Relaxed structures: Pbcn FeAl3Si2(001) on I4/mmm SnF4(001)

1 cell of FeAl3Si2(001) on 2 of SnF4(001), with [010] along [110]; the film is strained by −4.4% and −4.4% in the plane and +2.6% along its normal. The learned potential PET-MAD placed the film on the substrate, for up to three pairs of terminations. DFT then relaxed up to 6 Å on each side of the interface, with the rest of the substrate held and the rest of the film rigid, and the same atoms of each slab alone.

The interface (18 Al, 40 F, 6 Fe, 12 Si and 10 Sn atoms), relaxed in r2SCAN+rVV10:
86
Lattice="4.0647 4.0647 0 -4.0647 4.0647 0 0 0 48" pbc="T T F"
F -0.011 4.065 6.774
F 4.053 4.065 6.774
F -0.002 2.03 8.637
F -2.037 4.061 8.637
F 2.028 4.061 8.637
F -0.002 6.095 8.637
Sn -0.004 4.061 8.652
Sn 4.061 4.061 8.652
F -0.004 4.067 10.542
F 4.061 4.067 10.542
F -2.034 2.034 10.675
F 2.03 2.034 10.675
Sn -2.032 2.032 12.566
F 0 2.032 12.566
Sn 2.032 2.032 12.566
F -2.032 4.065 12.566
F 2.032 4.065 12.566
F 0 6.097 12.566
F 0 0 14.469
F -2.032 2.032 14.466
F 2.032 2.032 14.466
F 0 4.065 14.469
Sn 0 0 16.369
F 0 2.032 16.369
F -2.032 4.065 16.369
Sn 0 4.065 16.369
F 2.032 4.065 16.369
F 0 6.097 16.369
F 0 0 18.269
F -2.032 2.032 18.272
F 2.032 2.032 18.272
F 0 4.065 18.269
Sn -2.032 2.032 20.172
F 0 2.032 20.172
Sn 2.032 2.032 20.172
F -2.032 4.065 20.172
F 2.032 4.065 20.172
F 0 6.097 20.172
F -0.021 3.734 22.068
F -1.477 6.232 22.183
F 1.519 6.17 22.183
F 0.114 0.497 22.268
Sn 0.041 7.078 23.439
Sn 0.041 3.127 23.931
F 2.407 3.794 24.116
F -2.288 3.648 24.187
F -0.018 5.298 24.323
F 0.004 7.309 25.921
F 0.064 1.81 26.705
F 1.82 4.655 26.717
Al 3.517 4.227 27.168
Al 1.387 5.158 28.449
Al 0.279 2.398 28.456
Si -2.454 3.549 28.849
Si -1.308 6.332 28.87
Fe 3.603 4.328 29.57
Fe -0.504 4.359 29.675
Si -1.157 2.253 30.512
Si 1.524 3.682 30.502
Al -2.592 5.23 30.724
Al 0.404 6.331 30.726
Al -0.566 4.258 32.012
Al 3.485 4.266 32.007
Al -1.473 2.21 33.326
Al 1.442 3.351 33.323
Si -2.625 4.924 33.471
Si 0.099 6.269 33.471
Fe -0.609 4.225 34.406
Fe 3.458 4.224 34.407
Si 0.1 2.206 35.344
Si 1.442 4.92 35.345
Al -2.623 3.348 35.486
Al -1.474 6.278 35.489
Al -0.557 4.266 36.813
Al 3.493 4.273 36.802
Al 0.434 2.255 38.1
Al 1.508 5.241 38.134
Si -2.552 3.659 38.307
Si -1.163 6.357 38.331
Fe 3.576 4.36 39.134
Fe -0.465 4.339 39.178
Si -1.174 2.361 40.073
Si 1.493 3.615 40.109
Al -2.467 5.108 40.388
Al 0.325 6.324 40.399
Al 3.325 4.458 41.643

The strained slab of Pbcn FeAl3Si2(001) alone (18 Al, 6 Fe and 12 Si atoms), relaxed in r2SCAN+rVV10:
36
Lattice="4.0647 4.0647 0 -4.0647 4.0647 0 0 0 28" pbc="T T F"
Al 3.759 4.277 6.743
Al 0.339 2.568 8.034
Al 1.552 5.352 8.034
Si -2.409 3.799 8.35
Si -1.202 6.546 8.337
Fe -0.442 4.564 9.215
Fe -0.417 0.481 9.265
Si -1.108 2.478 10.083
Si 1.583 3.863 10.066
Al -2.509 5.428 10.291
Al 0.45 6.537 10.267
Al 3.566 4.447 11.601
Al -0.498 4.469 11.59
Al -1.418 2.4 12.918
Al 1.497 3.541 12.916
Si -2.57 5.114 13.063
Si 0.154 6.459 13.063
Fe -0.554 4.415 13.999
Fe 3.513 4.415 13.999
Si 0.155 2.396 14.937
Si 1.497 5.109 14.937
Al -2.568 3.538 15.079
Al -1.419 6.468 15.081
Al -0.502 4.456 16.405
Al 3.548 4.463 16.394
Al 0.489 2.445 17.692
Al 1.563 5.431 17.726
Si -2.497 3.849 17.899
Si -1.108 6.547 17.923
Fe -0.434 0.486 18.726
Fe -0.41 4.529 18.771
Si -1.119 2.55 19.665
Si 1.548 3.805 19.701
Al -2.412 5.298 19.98
Al 0.38 6.514 19.991
Al 3.38 4.648 21.235

The interface (18 Al, 40 F, 6 Fe, 12 Si and 10 Sn atoms), relaxed in r2SCAN+rVV10:
86
Lattice="4.0647 4.0647 0 -4.0647 4.0647 0 0 0 48" pbc="T T F"
F -0.011 4.065 7.22
F 4.053 4.065 7.22
F -0.002 2.03 9.082
F -2.037 4.061 9.082
Sn -0.004 4.061 9.097
F 2.028 4.061 9.082
Sn 4.061 4.061 9.097
F -0.002 6.095 9.082
F -0.004 4.067 10.987
F 4.061 4.067 10.987
F -2.034 2.034 11.12
F 2.03 2.034 11.12
Sn -2.032 2.032 13.011
F 0 2.032 13.011
Sn 2.032 2.032 13.011
F -2.032 4.065 13.011
F 2.032 4.065 13.011
F 0 6.097 13.011
F 0 0 14.914
F -2.032 2.032 14.912
F 2.032 2.032 14.912
F 0 4.065 14.914
Sn 0 0 16.814
F 0 2.032 16.814
F -2.032 4.065 16.814
Sn 0 4.065 16.814
F 2.032 4.065 16.814
F 0 6.097 16.814
F 0 0 18.715
F -2.032 2.032 18.717
F 2.032 2.032 18.717
F 0 4.065 18.715
Sn -2.032 2.032 20.617
F 0 2.032 20.617
Sn 2.032 2.032 20.617
F -2.032 4.065 20.617
F 2.032 4.065 20.617
F 0 6.097 20.617
F 0.015 7.982 22.397
F 1.994 2.153 22.508
F 1.937 5.94 22.495
F -0.626 3.962 23.049
Sn 3.579 3.79 24.216
F 1.643 4.113 24.313
F -0.145 1.666 24.464
F -0.757 5.99 24.803
F -2.7 3.565 24.956
Sn -0.438 3.777 24.951
F 3.129 4.059 26.295
F 0.537 6.287 27.298
Al 0.46 2.759 27.667
Al -0.042 7.993 27.772
Al 0.856 5.65 28.987
Al -1.887 4.497 29.12
Si 2.195 2.951 29.413
Si -0.81 1.627 29.458
Fe 0.111 3.632 30.159
Fe 0.099 7.75 30.226
Si -1.986 2.969 31.125
Si -0.551 5.666 31.107
Al 1.002 1.587 31.287
Al 2.043 4.54 31.358
Al -0.008 3.562 32.607
Al 0.011 7.67 32.618
Al -2.047 2.669 33.933
Al -0.898 5.593 33.936
Si 0.674 1.523 34.081
Si 2.015 4.242 34.081
Fe -0.032 3.543 35.017
Fe -0.034 7.608 35.017
Si -2.048 4.238 35.955
Si 0.675 5.589 35.955
Al -0.899 1.531 36.099
Al 2.016 2.667 36.096
Al 0.007 3.587 37.412
Al 0.011 7.642 37.409
Al -2 4.567 38.691
Al 0.992 5.64 38.694
Si -0.603 1.595 38.884
Si 2.084 2.971 38.886
Fe 0.071 3.689 39.785
Fe 0.114 7.711 39.781
Si -1.939 2.943 40.637
Si -0.632 5.704 40.637
Al 0.882 1.639 40.907
Al 2.132 4.456 40.905

The strained slab of Pbcn FeAl3Si2(001) alone (18 Al, 6 Fe and 12 Si atoms), relaxed in r2SCAN+rVV10:
36
Lattice="4.0647 4.0647 0 -4.0647 4.0647 0 0 0 26.88" pbc="T T F"
Al 0.295 3.203 6.818
Al 3.63 3.922 6.819
Al -2.034 4.374 8.11
Al 0.737 5.668 8.109
Si -0.84 1.622 8.544
Si 2.05 2.796 8.55
Fe 0.001 3.584 9.388
Fe -0.053 7.703 9.389
Si -2.103 2.966 10.232
Si -0.671 5.598 10.233
Al 0.871 1.515 10.452
Al 1.942 4.511 10.452
Al -0.102 3.513 11.759
Al -0.124 7.601 11.759
Al -2.173 2.608 13.079
Al -1.024 5.532 13.082
Si 0.548 1.462 13.226
Si 1.889 4.181 13.227
Fe -0.158 3.482 14.163
Fe -0.159 7.547 14.162
Si -2.174 4.177 15.101
Si 0.549 5.528 15.1
Al -1.025 1.47 15.245
Al 1.891 2.606 15.242
Al -0.119 3.526 16.558
Al -0.115 7.581 16.555
Al -2.125 4.506 17.837
Al 0.867 5.579 17.839
Si -0.728 1.534 18.029
Si 1.958 2.91 18.031
Fe -0.054 3.628 18.931
Fe -0.012 7.65 18.927
Si -2.065 2.882 19.783
Si -0.758 5.643 19.783
Al 0.756 1.578 20.052
Al 2.006 4.395 20.05

The interface (18 Al, 40 F, 6 Fe, 12 Si and 10 Sn atoms), relaxed in r2SCAN+rVV10:
86
Lattice="4.0647 4.0647 0 -4.0647 4.0647 0 0 0 48" pbc="T T F"
F -0.011 4.065 6.751
F 4.053 4.065 6.751
F -0.002 2.03 8.613
F -2.037 4.061 8.614
Sn -0.004 4.061 8.628
F 2.028 4.061 8.614
Sn 4.061 4.061 8.628
F -0.002 6.095 8.613
F -0.004 4.067 10.519
F 4.061 4.067 10.519
F -2.034 2.034 10.652
F 2.03 2.034 10.652
Sn -2.032 2.032 12.543
F 0 2.032 12.543
Sn 2.032 2.032 12.543
F -2.032 4.065 12.543
F 2.032 4.065 12.543
F 0 6.097 12.543
F 0 0 14.446
F -2.032 2.032 14.443
F 2.032 2.032 14.443
F 0 4.065 14.446
Sn 0 0 16.346
F 0 2.032 16.346
F -2.032 4.065 16.346
Sn 0 4.065 16.346
F 2.032 4.065 16.346
F 0 6.097 16.346
F 0 0 18.246
F -2.032 2.032 18.249
F 2.032 2.032 18.249
F 0 4.065 18.246
Sn -2.032 2.032 20.149
F 0 2.032 20.149
Sn 2.032 2.032 20.149
F -2.032 4.065 20.149
F 2.032 4.065 20.149
F 0 6.097 20.149
F 0.054 3.931 22.045
F -2.163 2.243 22.128
F -2.051 6.044 22.074
F 3.971 4.112 22.41
Sn -2.971 3.49 23.793
Sn 0.996 3.688 23.774
F 0.09 5.896 23.916
F -1.119 3.096 24.297
F 1.127 1.26 24.444
F 0.818 7.306 25.884
F -0.115 4.692 26.195
F 2.542 4.929 26.249
Al -3.181 3.422 27.649
Al -0.833 4.866 27.695
Si 2.772 4.901 27.858
Si 0.881 2.071 28.168
Fe -1.185 2.811 28.997
Fe 2.869 2.895 28.963
Si 0.794 6.256 29.848
Al 0.799 3.823 29.94
Si -1.877 4.85 29.952
Al -0.272 0.767 30.164
Al -1.264 2.8 31.366
Al 2.751 2.802 31.361
Al -2.203 4.804 32.684
Al 0.704 5.958 32.681
Si -0.644 0.735 32.842
Si 0.697 3.455 32.843
Fe -1.35 2.755 33.779
Fe 2.713 2.756 33.778
Si -3.366 3.45 34.717
Si -0.643 4.801 34.716
Al 0.698 1.879 34.858
Al 1.847 4.809 34.861
Al -1.323 2.804 36.176
Al 2.763 2.78 36.173
Al -3.327 3.82 37.448
Al -0.289 4.841 37.451
Si 0.768 2.24 37.683
Si 2.202 4.871 37.68
Fe -1.238 2.918 38.543
Fe -1.187 6.931 38.54
Si 0.844 6.179 39.343
Si -1.992 4.951 39.352
Al -0.452 0.871 39.815
Al 0.842 3.651 39.813
Al -1.645 3.173 41.095
Al -0.904 6.51 41.11

The strained slab of Pbcn FeAl3Si2(001) alone (18 Al, 6 Fe and 12 Si atoms), relaxed in r2SCAN+rVV10:
36
Lattice="4.0647 4.0647 0 -4.0647 4.0647 0 0 0 26.88" pbc="T T F"
Al -3.323 3.822 6.826
Al -0.541 5.105 6.827
Si 0.749 2.309 7.124
Si 2.011 5.112 7.124
Fe -1.276 3.042 7.955
Fe 2.744 3.087 7.955
Si -1.994 5.06 8.841
Si 0.697 6.434 8.841
Al -0.414 0.98 9.02
Al 0.681 3.949 9.021
Al -1.381 2.98 10.315
Al 2.682 2.982 10.315
Al -2.29 4.987 11.627
Al 0.624 6.134 11.624
Si -0.724 0.914 11.781
Si 0.617 3.634 11.781
Fe -1.43 2.934 12.717
Fe 2.633 2.934 12.717
Si -3.446 3.629 13.655
Si -0.723 4.98 13.655
Al 0.618 2.058 13.797
Al 1.768 4.987 13.799
Al -1.402 2.982 15.114
Al 2.683 2.958 15.111
Al -3.406 3.999 16.387
Al -0.369 5.02 16.389
Si 0.688 2.418 16.621
Si 2.122 5.05 16.618
Fe 2.798 3.045 17.479
Fe -1.318 3.096 17.481
Si -2.071 5.129 18.29
Si 0.764 6.358 18.281
Al -0.532 1.05 18.753
Al 0.762 3.829 18.751
Al -1.725 3.352 20.033
Al -0.984 6.689 20.048
